Relaxed surfaces of NbReSi (P-62m)

Miller indices refer to the conventional cell with roughly a = 6.7 Å, c = 3.5 Å. A slab's termination, or an adsorbate's site, needn't be the most stable one. Unless it was free, the lattice is the bulk crystal's, which may come from another functional.

A (20-21) slab (15 Nb, 15 Re and 15 Si atoms), relaxed in r2SCAN with the first 16 atoms held:
45
Lattice="6.8258 0 0 3.4129 8.8779 0 0 0 25.1339" pbc="T T F"
Re 5.069 6.177 11.128
Nb 5.453 3.358 11.8
Si 6.826 1.082 11.863
Re 4.291 0.783 12.198
Si 6.826 7.413 12.231
Nb 9.572 7.413 12.231
Re 7.704 5.164 12.264
Si 3.413 4.865 12.598
Nb 2.04 2.59 12.661
Re 5.069 8.648 13.334
Nb 5.453 5.829 14.006
Si 6.826 3.553 14.069
Si 3.413 1.006 14.436
Nb 6.159 1.006 14.436
Re 4.291 3.254 14.404
Re 7.704 7.635 14.469
Si 3.457 4.87 7.357
Si 6.828 2.469 7.59
Nb 9.01 7.16 7.572
Nb 2.691 2.408 8.013
Re 7.827 4.732 7.967
Si 6.798 8.661 7.957
Re 0.842 0.224 8.092
Nb 5.351 6.474 8.272
Re 5.097 3.645 8.918
Nb 5.414 0.943 9.419
Si 3.427 7.477 9.731
Nb 2.71 4.906 10
Si 6.79 4.949 10.048
Re 7.726 7.202 9.985
Re 7.708 2.687 10.055
Nb 2.065 0.122 10.381
Si 3.44 2.385 10.438
Si 3.443 7.324 14.734
Nb 2.009 5.035 14.929
Re 1.703 2.292 15.591
Nb 5.344 8.342 16.166
Re 4.25 5.649 16.406
Re 4.45 1.139 16.516
Nb 6.227 3.616 16.493
Si 6.692 6.208 16.688
Nb 9.002 7.569 16.879
Si 3.62 3.324 17.036
Si 6.857 1.026 17.073
Re 8.557 4.754 17.333
